Relaxed structures from a DFT study of H2 adsorbed on Rh(111) precovered with 7.9 H per nm²

They can include metastable forms and reference structures, such as a clean host or a free molecule. Learned potentials proposed many of the starting structures, and made any amorphous part.

A slab (H10Rh64), relaxed in rev-vdW-DF2 with the first 32 atoms held:
74
Lattice="10.7803 0 0 -5.3901 9.336 0 0 0 22.5" pbc="T T F"
Rh 0 1.556 6
Rh 2.695 1.556 6
Rh 5.39 1.556 6
Rh 8.085 1.556 6
Rh -1.347 3.89 6
Rh 1.347 3.89 6
Rh 4.043 3.89 6
Rh 6.738 3.89 6
Rh -2.695 6.224 6
Rh 0 6.224 6
Rh 2.695 6.224 6
Rh 5.39 6.224 6
Rh -4.043 8.558 6
Rh -1.348 8.558 6
Rh 1.348 8.558 6
Rh 4.043 8.558 6
Rh 1.347 0.778 8.2
Rh 4.043 0.778 8.2
Rh 6.738 0.778 8.2
Rh 9.433 0.778 8.2
Rh 0 3.112 8.2
Rh 2.695 3.112 8.2
Rh 5.39 3.112 8.2
Rh 8.085 3.112 8.2
Rh -1.347 5.446 8.2
Rh 1.347 5.446 8.2
Rh 4.043 5.446 8.2
Rh 6.738 5.446 8.2
Rh -2.695 7.78 8.2
Rh 0 7.78 8.2
Rh 2.695 7.78 8.2
Rh 5.39 7.78 8.2
Rh 8.087 0 10.38
Rh 10.772 0 10.367
Rh 1.339 2.333 10.369
Rh 4.04 2.336 10.36
Rh 6.738 2.333 10.37
Rh 9.427 2.332 10.369
Rh -0.004 4.666 10.363
Rh 2.691 4.673 10.369
Rh 5.387 4.674 10.368
Rh 8.081 4.671 10.369
Rh -1.352 7 10.37
Rh 1.346 7.005 10.363
Rh 4.04 7.01 10.381
Rh 6.731 7.001 10.369
Rh -2.703 9.333 10.363
Rh 0 9.335 10.37
Rh 0.004 1.538 12.546
Rh 2.701 1.538 12.546
Rh -0.001 6.202 12.545
Rh 2.659 6.235 12.549
Rh -4.063 8.593 12.543
Rh 5.35 1.578 12.552
Rh 8.081 1.557 12.571
Rh -1.35 3.918 12.574
Rh 1.332 3.912 12.576
Rh 4.047 3.873 12.572
Rh 6.714 3.889 12.573
Rh -2.69 6.225 12.579
Rh 5.374 6.239 12.573
Rh 1.342 8.547 12.572
Rh -1.367 8.583 12.575
Rh 4.042 8.565 12.639
H 6.715 0.784 13.531
H -0.009 3.133 13.543
H 2.692 3.101 13.538
H 8.075 3.126 13.544
H 6.724 5.449 13.549
H 4.015 5.454 13.534
H -2.713 7.811 13.543
H -0.013 7.766 13.535
H 4.456 8.829 14.248
H 3.644 8.376 14.262

A slab (H10Rh64), relaxed in rev-vdW-DF2 with the first 32 atoms held:
74
Lattice="10.7803 0 0 -5.3901 9.336 0 0 0 22.5" pbc="T T F"
Rh 0 1.556 6
Rh 2.695 1.556 6
Rh 5.39 1.556 6
Rh 8.085 1.556 6
Rh -1.347 3.89 6
Rh 1.347 3.89 6
Rh 4.043 3.89 6
Rh 6.738 3.89 6
Rh -2.695 6.224 6
Rh 0 6.224 6
Rh 2.695 6.224 6
Rh 5.39 6.224 6
Rh -4.043 8.558 6
Rh -1.348 8.558 6
Rh 1.348 8.558 6
Rh 4.043 8.558 6
Rh 1.347 0.778 8.2
Rh 4.043 0.778 8.2
Rh 6.738 0.778 8.2
Rh 9.433 0.778 8.2
Rh 0 3.112 8.2
Rh 2.695 3.112 8.2
Rh 5.39 3.112 8.2
Rh 8.085 3.112 8.2
Rh -1.347 5.446 8.2
Rh 1.347 5.446 8.2
Rh 4.043 5.446 8.2
Rh 6.738 5.446 8.2
Rh -2.695 7.78 8.2
Rh 0 7.78 8.2
Rh 2.695 7.78 8.2
Rh 5.39 7.78 8.2
Rh 2.688 0.004 10.372
Rh 5.389 0.001 10.362
Rh -1.347 2.339 10.364
Rh 1.345 2.335 10.372
Rh 4.037 2.337 10.374
Rh 6.736 2.334 10.362
Rh -2.695 4.672 10.37
Rh -0.002 4.669 10.374
Rh 2.693 4.669 10.372
Rh 5.383 4.672 10.372
Rh -1.351 7 10.37
Rh 1.343 6.999 10.363
Rh 4.042 7.008 10.367
Rh 6.734 7.004 10.369
Rh 2.699 9.333 10.375
Rh 5.385 9.333 10.368
Rh -0.013 1.54 12.543
Rh 8.069 1.564 12.521
Rh 2.702 6.244 12.543
Rh 5.348 6.238 12.546
Rh -4.076 8.588 12.546
Rh 1.332 8.568 12.521
Rh 2.667 1.548 12.584
Rh 5.424 1.537 12.577
Rh -1.383 3.868 12.579
Rh 1.343 3.893 12.612
Rh 4.036 3.918 12.584
Rh 6.742 3.874 12.567
Rh -2.712 6.234 12.602
Rh 0.001 6.265 12.579
Rh -1.331 8.562 12.567
Rh 4.023 8.569 12.647
H 4.055 0.77 13.545
H 5.403 3.105 13.545
H 6.71 5.442 13.536
H -1.369 5.458 13.547
H -2.705 7.806 13.536
H -0.031 3.092 13.55
H 2.68 3.12 13.57
H 1.35 5.483 13.55
H 3.808 8.147 14.248
H 4.265 8.979 14.247

A slab (H10Rh64), relaxed in rev-vdW-DF2 with the first 32 atoms held:
74
Lattice="10.7803 0 0 -5.3901 9.336 0 0 0 22.5" pbc="T T F"
Rh 0 1.556 6
Rh 2.695 1.556 6
Rh 5.39 1.556 6
Rh 8.085 1.556 6
Rh -1.347 3.89 6
Rh 1.347 3.89 6
Rh 4.043 3.89 6
Rh 6.738 3.89 6
Rh -2.695 6.224 6
Rh 0 6.224 6
Rh 2.695 6.224 6
Rh 5.39 6.224 6
Rh -4.043 8.558 6
Rh -1.348 8.558 6
Rh 1.348 8.558 6
Rh 4.043 8.558 6
Rh 1.347 0.778 8.2
Rh 4.043 0.778 8.2
Rh 6.738 0.778 8.2
Rh 9.433 0.778 8.2
Rh 0 3.112 8.2
Rh 2.695 3.112 8.2
Rh 5.39 3.112 8.2
Rh 8.085 3.112 8.2
Rh -1.347 5.446 8.2
Rh 1.347 5.446 8.2
Rh 4.043 5.446 8.2
Rh 6.738 5.446 8.2
Rh -2.695 7.78 8.2
Rh 0 7.78 8.2
Rh 2.695 7.78 8.2
Rh 5.39 7.78 8.2
Rh 2.69 -0.001 10.37
Rh 5.391 0 10.372
Rh 8.087 0.003 10.38
Rh 10.774 0.002 10.379
Rh 1.342 2.331 10.37
Rh 4.044 2.334 10.36
Rh 6.739 2.33 10.374
Rh 9.429 2.329 10.367
Rh -0.003 4.668 10.361
Rh 2.694 4.673 10.359
Rh 5.389 4.672 10.366
Rh 8.081 4.665 10.362
Rh -1.351 7.004 10.371
Rh 1.345 7.007 10.36
Rh 4.041 7.013 10.381
Rh 6.732 7.007 10.362
Rh 1.352 3.914 12.546
Rh -2.716 6.204 12.546
Rh 0 6.201 12.547
Rh 2.661 6.225 12.542
Rh 5.4 6.232 12.549
Rh -0.013 1.56 12.574
Rh 2.708 1.573 12.55
Rh 5.339 1.554 12.576
Rh 8.092 1.554 12.575
Rh -1.358 3.927 12.566
Rh 4.001 3.884 12.567
Rh 6.729 3.928 12.577
Rh -4.059 8.547 12.576
Rh 1.345 8.546 12.569
Rh -1.36 8.568 12.583
Rh 4.033 8.552 12.644
H 1.343 0.784 13.536
H 6.719 0.77 13.532
H 5.345 3.12 13.542
H -0.006 3.153 13.535
H 8.085 3.157 13.546
H 4.01 5.453 13.526
H -2.712 7.762 13.547
H -0.004 7.764 13.543
H 3.564 8.491 14.266
H 4.472 8.623 14.274

A slab (H10Rh64), relaxed in rev-vdW-DF2 with the first 32 atoms held:
74
Lattice="10.7803 0 0 -5.3901 9.336 0 0 0 22.5" pbc="T T F"
Rh 0 1.556 6
Rh 2.695 1.556 6
Rh 5.39 1.556 6
Rh 8.085 1.556 6
Rh -1.347 3.89 6
Rh 1.347 3.89 6
Rh 4.043 3.89 6
Rh 6.738 3.89 6
Rh -2.695 6.224 6
Rh 0 6.224 6
Rh 2.695 6.224 6
Rh 5.39 6.224 6
Rh -4.043 8.558 6
Rh -1.348 8.558 6
Rh 1.348 8.558 6
Rh 4.043 8.558 6
Rh 1.347 0.778 8.2
Rh 4.043 0.778 8.2
Rh 6.738 0.778 8.2
Rh 9.433 0.778 8.2
Rh 0 3.112 8.2
Rh 2.695 3.112 8.2
Rh 5.39 3.112 8.2
Rh 8.085 3.112 8.2
Rh -1.347 5.446 8.2
Rh 1.347 5.446 8.2
Rh 4.043 5.446 8.2
Rh 6.738 5.446 8.2
Rh -2.695 7.78 8.2
Rh 0 7.78 8.2
Rh 2.695 7.78 8.2
Rh 5.39 7.78 8.2
Rh 5.382 0 10.37
Rh -1.345 2.334 10.356
Rh 1.353 2.338 10.363
Rh 4.036 2.337 10.377
Rh 6.728 2.336 10.362
Rh -2.699 4.678 10.363
Rh 0.005 4.676 10.369
Rh 2.695 4.673 10.379
Rh 5.382 4.673 10.372
Rh -4.045 7.008 10.368
Rh -1.348 7.006 10.369
Rh 1.346 6.999 10.377
Rh 4.038 7 10.371
Rh -5.386 9.332 10.371
Rh -2.701 9.334 10.382
Rh 2.694 9.331 10.362
Rh -0.035 1.575 12.519
Rh 8.086 1.568 12.52
Rh -1.368 3.857 12.541
Rh 6.763 3.888 12.545
Rh -2.737 6.22 12.544
Rh 5.412 6.234 12.54
Rh 4.041 8.596 12.54
Rh 2.654 1.558 12.569
Rh 5.426 1.555 12.578
Rh 1.307 3.875 12.574
Rh 4.052 3.9 12.619
Rh -0.028 6.222 12.607
Rh 2.699 6.243 12.615
Rh -4.067 8.565 12.64
Rh -1.368 8.564 12.565
Rh 1.35 8.602 12.576
H 4.027 0.782 13.531
H -1.397 5.42 13.538
H -0.018 7.807 13.548
H 2.658 3.111 13.554
H 5.427 3.114 13.561
H 1.322 5.44 13.558
H 4.06 5.465 13.567
H 2.698 7.829 13.557
H -4.011 8.084 14.245
H -4.185 9.005 14.253

A slab (H10Rh64), relaxed in rev-vdW-DF2 with the first 32 atoms held:
74
Lattice="10.7803 0 0 -5.3901 9.336 0 0 0 22.5" pbc="T T F"
Rh 0 1.556 6
Rh 2.695 1.556 6
Rh 5.39 1.556 6
Rh 8.085 1.556 6
Rh -1.347 3.89 6
Rh 1.347 3.89 6
Rh 4.043 3.89 6
Rh 6.738 3.89 6
Rh -2.695 6.224 6
Rh 0 6.224 6
Rh 2.695 6.224 6
Rh 5.39 6.224 6
Rh -4.043 8.558 6
Rh -1.348 8.558 6
Rh 1.348 8.558 6
Rh 4.043 8.558 6
Rh 1.347 0.778 8.2
Rh 4.043 0.778 8.2
Rh 6.738 0.778 8.2
Rh 9.433 0.778 8.2
Rh 0 3.112 8.2
Rh 2.695 3.112 8.2
Rh 5.39 3.112 8.2
Rh 8.085 3.112 8.2
Rh -1.347 5.446 8.2
Rh 1.347 5.446 8.2
Rh 4.043 5.446 8.2
Rh 6.738 5.446 8.2
Rh -2.695 7.78 8.2
Rh 0 7.78 8.2
Rh 2.695 7.78 8.2
Rh 5.39 7.78 8.2
Rh 2.689 0.004 10.369
Rh 5.389 0.003 10.372
Rh 8.087 0.003 10.381
Rh 10.772 0.004 10.38
Rh 1.341 2.33 10.376
Rh 4.041 2.332 10.366
Rh 6.738 2.329 10.375
Rh 9.431 2.33 10.368
Rh -0.003 4.667 10.36
Rh 2.691 4.67 10.362
Rh 5.387 4.67 10.36
Rh 8.083 4.666 10.36
Rh -4.046 7.009 10.362
Rh -1.35 7.006 10.37
Rh 1.344 7.007 10.362
Rh 4.04 7.013 10.373
Rh -2.716 6.21 12.546
Rh 0.002 6.209 12.547
Rh 2.692 6.223 12.52
Rh 5.379 6.226 12.52
Rh -0.029 1.555 12.579
Rh 2.71 1.552 12.581
Rh 5.352 1.553 12.584
Rh 8.088 1.557 12.576
Rh -1.363 3.932 12.562
Rh 1.336 3.94 12.573
Rh 4.028 3.928 12.566
Rh 6.72 3.941 12.57
Rh -4.063 8.548 12.57
Rh 1.347 8.546 12.569
Rh 4.032 8.543 12.647
Rh -1.359 8.574 12.583
H 1.334 0.772 13.543
H 6.726 0.766 13.543
H -0.023 3.162 13.539
H 2.69 3.153 13.543
H 5.363 3.15 13.542
H 8.079 3.162 13.538
H -2.715 7.767 13.545
H -0.001 7.769 13.543
H 3.684 8.183 14.255
H 4.292 8.878 14.276

A slab (H10Rh64), relaxed in rev-vdW-DF2 with the first 32 atoms held:
74
Lattice="10.7803 0 0 -5.3901 9.336 0 0 0 22.5" pbc="T T F"
Rh 0 1.556 6
Rh 2.695 1.556 6
Rh 5.39 1.556 6
Rh 8.085 1.556 6
Rh -1.347 3.89 6
Rh 1.347 3.89 6
Rh 4.043 3.89 6
Rh 6.738 3.89 6
Rh -2.695 6.224 6
Rh 0 6.224 6
Rh 2.695 6.224 6
Rh 5.39 6.224 6
Rh -4.043 8.558 6
Rh -1.348 8.558 6
Rh 1.348 8.558 6
Rh 4.043 8.558 6
Rh 1.347 0.778 8.2
Rh 4.043 0.778 8.2
Rh 6.738 0.778 8.2
Rh 9.433 0.778 8.2
Rh 0 3.112 8.2
Rh 2.695 3.112 8.2
Rh 5.39 3.112 8.2
Rh 8.085 3.112 8.2
Rh -1.347 5.446 8.2
Rh 1.347 5.446 8.2
Rh 4.043 5.446 8.2
Rh 6.738 5.446 8.2
Rh -2.695 7.78 8.2
Rh 0 7.78 8.2
Rh 2.695 7.78 8.2
Rh 5.39 7.78 8.2
Rh 2.688 0.004 10.371
Rh 5.386 0.002 10.361
Rh 8.078 0.004 10.371
Rh 10.776 0.002 10.361
Rh 1.343 2.336 10.36
Rh 4.036 2.338 10.371
Rh 6.734 2.336 10.361
Rh 9.426 2.338 10.371
Rh -0.007 4.672 10.371
Rh 2.691 4.67 10.361
Rh 5.383 4.672 10.371
Rh 8.081 4.67 10.361
Rh -1.352 7.004 10.361
Rh 1.341 7.006 10.371
Rh 4.039 7.005 10.361
Rh 6.731 7.006 10.371
Rh 0.016 1.547 12.572
Rh 5.406 1.547 12.572
Rh 2.664 1.574 12.558
Rh 8.054 1.574 12.558
Rh -1.379 3.908 12.558
Rh 1.363 3.881 12.572
Rh 4.011 3.908 12.558
Rh 6.753 3.881 12.572
Rh -2.68 6.215 12.572
Rh -0.031 6.242 12.559
Rh 2.711 6.215 12.572
Rh 5.359 6.242 12.558
Rh -1.332 8.549 12.572
Rh 4.058 8.549 12.572
Rh -4.074 8.576 12.558
Rh 1.316 8.576 12.558
H 4.038 0.78 13.533
H 9.428 0.78 13.533
H -0.004 3.116 13.533
H 5.386 3.114 13.533
H 1.347 5.446 13.531
H 6.734 5.449 13.533
H -2.7 7.783 13.532
H 2.69 7.782 13.533
H -0.653 6.448 15.61
H -0.523 6.386 16.349

A slab (H10Rh64), relaxed in rev-vdW-DF2 with the first 32 atoms held:
74
Lattice="10.7803 0 0 -5.3901 9.336 0 0 0 22.5" pbc="T T F"
Rh 0 1.556 6
Rh 2.695 1.556 6
Rh 5.39 1.556 6
Rh 8.085 1.556 6
Rh -1.347 3.89 6
Rh 1.347 3.89 6
Rh 4.043 3.89 6
Rh 6.738 3.89 6
Rh -2.695 6.224 6
Rh 0 6.224 6
Rh 2.695 6.224 6
Rh 5.39 6.224 6
Rh -4.043 8.558 6
Rh -1.348 8.558 6
Rh 1.348 8.558 6
Rh 4.043 8.558 6
Rh 1.347 0.778 8.2
Rh 4.043 0.778 8.2
Rh 6.738 0.778 8.2
Rh 9.433 0.778 8.2
Rh 0 3.112 8.2
Rh 2.695 3.112 8.2
Rh 5.39 3.112 8.2
Rh 8.085 3.112 8.2
Rh -1.347 5.446 8.2
Rh 1.347 5.446 8.2
Rh 4.043 5.446 8.2
Rh 6.738 5.446 8.2
Rh -2.695 7.78 8.2
Rh 0 7.78 8.2
Rh 2.695 7.78 8.2
Rh 5.39 7.78 8.2
Rh -0.002 0.003 10.368
Rh 5.388 0.001 10.363
Rh 8.084 0.006 10.363
Rh -1.35 2.337 10.377
Rh 1.339 2.334 10.364
Rh 4.04 2.334 10.366
Rh 6.738 2.333 10.367
Rh -2.694 4.668 10.365
Rh -0.007 4.671 10.371
Rh 2.689 4.671 10.361
Rh 5.388 4.67 10.36
Rh -4.043 7.002 10.371
Rh -1.348 7.001 10.369
Rh 1.343 7.003 10.373
Rh 4.042 7.004 10.362
Rh -2.702 9.333 10.364
Rh 2.686 1.561 12.529
Rh 1.349 8.587 12.549
Rh 5.364 1.544 12.557
Rh 8.046 1.544 12.584
Rh 0.025 1.551 12.584
Rh -1.367 3.932 12.583
Rh 1.367 3.879 12.568
Rh 4.013 3.904 12.551
Rh 6.717 3.927 12.57
Rh -2.704 6.209 12.559
Rh -0.017 6.228 12.59
Rh 2.713 6.231 12.551
Rh 5.373 6.207 12.552
Rh 4.005 8.548 12.566
Rh -4.047 8.58 12.584
Rh -1.36 8.593 12.575
H 9.408 0.764 13.543
H 0.011 3.126 13.543
H 5.359 3.129 13.536
H 8.054 3.138 13.545
H 1.364 5.444 13.54
H -2.699 7.801 13.549
H -0.007 7.814 13.544
H 5.352 7.775 13.537
H 2.466 1.098 15.812
H 2.719 1.806 15.845

A slab (H10Rh64), relaxed in rev-vdW-DF2 with the first 32 atoms held:
74
Lattice="10.7803 0 0 -5.3901 9.336 0 0 0 22.5" pbc="T T F"
Rh 0 1.556 6
Rh 2.695 1.556 6
Rh 5.39 1.556 6
Rh 8.085 1.556 6
Rh -1.347 3.89 6
Rh 1.347 3.89 6
Rh 4.043 3.89 6
Rh 6.738 3.89 6
Rh -2.695 6.224 6
Rh 0 6.224 6
Rh 2.695 6.224 6
Rh 5.39 6.224 6
Rh -4.043 8.558 6
Rh -1.348 8.558 6
Rh 1.348 8.558 6
Rh 4.043 8.558 6
Rh 1.347 0.778 8.2
Rh 4.043 0.778 8.2
Rh 6.738 0.778 8.2
Rh 9.433 0.778 8.2
Rh 0 3.112 8.2
Rh 2.695 3.112 8.2
Rh 5.39 3.112 8.2
Rh 8.085 3.112 8.2
Rh -1.347 5.446 8.2
Rh 1.347 5.446 8.2
Rh 4.043 5.446 8.2
Rh 6.738 5.446 8.2
Rh -2.695 7.78 8.2
Rh 0 7.78 8.2
Rh 2.695 7.78 8.2
Rh 5.39 7.78 8.2
Rh 0.003 0.006 10.367
Rh 2.695 0.002 10.367
Rh 5.388 0.003 10.371
Rh 8.082 0 10.356
Rh -1.346 2.339 10.369
Rh 1.345 2.338 10.37
Rh 4.038 2.337 10.368
Rh 6.734 2.339 10.365
Rh -2.694 4.668 10.371
Rh -0.003 4.668 10.373
Rh 2.691 4.667 10.372
Rh 5.388 4.668 10.368
Rh -4.042 7.001 10.365
Rh -1.346 7.004 10.365
Rh 1.345 7 10.368
Rh 4.038 6.996 10.364
Rh 8.064 1.526 12.542
Rh -2.693 6.253 12.55
Rh 4.019 8.572 12.521
Rh -0.027 1.541 12.581
Rh 2.692 1.583 12.581
Rh 5.396 1.582 12.554
Rh -1.366 3.909 12.589
Rh 1.351 3.889 12.578
Rh 4.033 3.87 12.557
Rh 6.712 3.88 12.583
Rh -0.037 6.23 12.574
Rh 2.693 6.253 12.584
Rh 5.379 6.259 12.574
Rh -4.065 8.542 12.551
Rh -1.372 8.553 12.579
Rh 1.373 8.581 12.556
H 1.321 0.77 13.545
H 4.039 0.803 13.544
H 8.051 3.09 13.546
H 1.331 5.459 13.544
H 4.034 5.465 13.545
H 6.729 5.477 13.536
H -0.017 7.789 13.543
H -0.017 3.115 13.552
H 3.603 8.588 15.787
H 4.33 8.786 15.821
